Relaxed structures: Tl2TiCl2Br4

Films of Tl2TiCl2Br4 were cut with (001) or (110) faces. Each has the bulk's composition, and bare surfaces. Indices refer to the conventional cell of the ordered crystal (C2/m). The in-plane lattice was held at the bulk's, and all atoms relaxed.

Tl2TiCl2Br4 (C2/m), relaxed in PBEsol:
{"group": "C2/m", "cell": {"a": 11.891, "b": 7.223, "c": 7.397, "beta": 127.7}, "sites": [["Br", "8j", 0.0314, 0.2448, 0.7932], ["Cl", "4i", 0.2412, 0, 0.2906], ["Ti", "2a", 0, 0, 0], ["Tl", "4i", 0.2474, 0, 0.7316]]}

Tl2TiCl2Br4 (C2/m), relaxed in r2SCAN:
{"group": "C2/m", "cell": {"a": 12.177, "b": 7.359, "c": 7.494, "beta": 127.49}, "sites": [["Br", "8j", 0.027, 0.2423, 0.7898], ["Cl", "4i", 0.2373, 0, 0.2812], ["Ti", "2a", 0, 0, 0], ["Tl", "4i", 0.2484, 0, 0.7324]]}

The (001) surface of Tl2TiCl2Br4 (C2/m), 11.7 Å film, relaxed in HSE06:
18
Lattice="7.2592 -0.0464 0 -3.3908 6.4188 0 0 0 22.2561" pbc="T T F"
Br 3.086 0.387 6.631
Br 4.95 3.456 6.631
Cl 1.514 3.441 6.832
Tl 6.736 0.271 7.176
Ti 3.186 2.426 8.004
Cl 4.799 1.447 9.393
Br 1.41 1.442 9.605
Br 3.24 4.456 9.605
Tl -0.473 4.648 9.623
Tl 2.836 2.639 12.633
Br -0.877 2.83 12.651
Br 0.953 5.845 12.651
Cl -2.437 5.84 12.863
Ti -0.823 4.86 14.252
Tl 6.277 0.55 15.08
Cl 0.849 3.845 15.424
Br 2.667 0.481 15.625
Br 4.673 3.784 15.625

The (001) surface of Tl2TiCl2Br4 (C2/m), 11.7 Å film, relaxed in PBEsol:
18
Lattice="6.9545 0.0024 0 -3.2069 6.171 0 0 0 22.2561" pbc="T T F"
Cl 1.742 3.167 6.494
Br 3.238 0.142 6.969
Tl 6.536 0.256 7.013
Br 5.115 3.235 6.969
Ti 3.097 2.344 8.104
Br 1.09 1.53 9.462
Br 2.893 4.501 9.462
Cl 4.452 1.521 9.813
Tl -0.511 4.534 9.828
Tl 2.822 2.511 12.428
Cl -2.141 5.524 12.443
Br -0.582 2.545 12.794
Br 1.221 5.515 12.794
Ti -0.786 4.701 14.152
Tl 5.936 0.62 15.243
Br 2.28 0.732 15.287
Br 4.15 3.813 15.287
Cl 0.569 3.879 15.762

The (001) surface of Tl2TiCl2Br4 (C2/m), 11.7 Å film, relaxed in r2SCAN:
18
Lattice="7.1151 -0.0157 0 -3.297 6.3052 0 0 0 22.2561" pbc="T T F"
Br 3.046 0.35 6.669
Br 4.913 3.426 6.669
Cl 1.465 3.414 6.879
Tl 6.621 0.285 7.19
Ti 3.147 2.393 8.06
Cl 4.767 1.41 9.445
Tl -0.392 4.541 9.6
Br 1.37 1.405 9.661
Br 3.204 4.426 9.661
Br -0.858 2.757 12.596
Br 0.976 5.778 12.596
Tl 2.738 2.642 12.656
Cl -2.42 5.773 12.811
Ti -0.801 4.79 14.196
Tl 6.138 0.578 15.066
Cl 0.881 3.769 15.377
Br 2.597 0.527 15.588
Br 4.549 3.742 15.588

The (110) surface of Tl2TiCl2Br4 (C2/m), 11.5 Å film, relaxed in HSE06:
18
Lattice="7.2593 -0.0662 0 -3.2831 6.5082 0 0 0 21.8957" pbc="T T F"
Br 0.971 6.055 6.386
Cl 2.097 2.813 6.641
Br -1.32 3.284 6.588
Tl -2.815 6.385 7.042
Ti 0.647 4.104 7.841
Br 2.606 4.867 9.342
Cl -0.748 5.36 9.253
Tl 4.211 1.828 9.461
Br 0.368 2.139 9.502
Br 4.861 3.678 12.394
Tl 1.018 3.989 12.435
Cl 5.976 0.457 12.642
Br 2.622 0.95 12.554
Ti 4.582 1.712 14.055
Tl -2.498 6.007 14.854
Br -0.711 2.599 15.308
Cl 3.131 3.004 15.255
Br 0.974 6.27 15.51

The (110) surface of Tl2TiCl2Br4 (C2/m), 11.5 Å film, relaxed in PBEsol:
18
Lattice="6.9545 -0.0016 0 -3.0892 6.3094 0 0 0 21.8957" pbc="T T F"
Br 0.952 5.974 6.505
Br -1.374 3.227 6.739
Cl 2.027 2.712 6.751
Tl -2.694 6.276 7.175
Ti 0.611 4.031 7.97
Tl 3.975 1.788 9.408
Br 2.577 4.776 9.431
Cl -0.749 5.306 9.378
Br 0.329 2.094 9.628
Br 4.73 3.616 12.268
Cl 5.808 0.404 12.518
Br 2.483 0.934 12.465
Tl 1.085 3.922 12.488
Ti 4.449 1.679 13.925
Tl -2.29 5.745 14.72
Cl 3.032 2.998 15.144
Br -0.521 2.485 15.157
Br 1.018 6.045 15.391

The (110) surface of Tl2TiCl2Br4 (C2/m), 11.5 Å film, relaxed in r2SCAN:
18
Lattice="7.1151 -0.0266 0 -3.1832 6.411 0 0 0 21.8957" pbc="T T F"
Br 0.925 6.03 6.423
Cl 2.109 2.786 6.691
Br -1.329 3.209 6.652
Tl -2.736 6.342 7.064
Ti 0.637 4.07 7.901
Cl -0.774 5.316 9.317
Tl 4.091 1.788 9.443
Br 2.597 4.879 9.382
Br 0.393 2.104 9.571
Br 4.764 3.67 12.325
Br 2.559 0.895 12.514
Tl 1.065 3.985 12.453
Cl 5.93 0.458 12.578
Ti 4.519 1.704 13.995
Tl -2.406 5.869 14.831
Br -0.63 2.591 15.243
Cl 3.047 2.988 15.205
Br 1.048 6.155 15.472
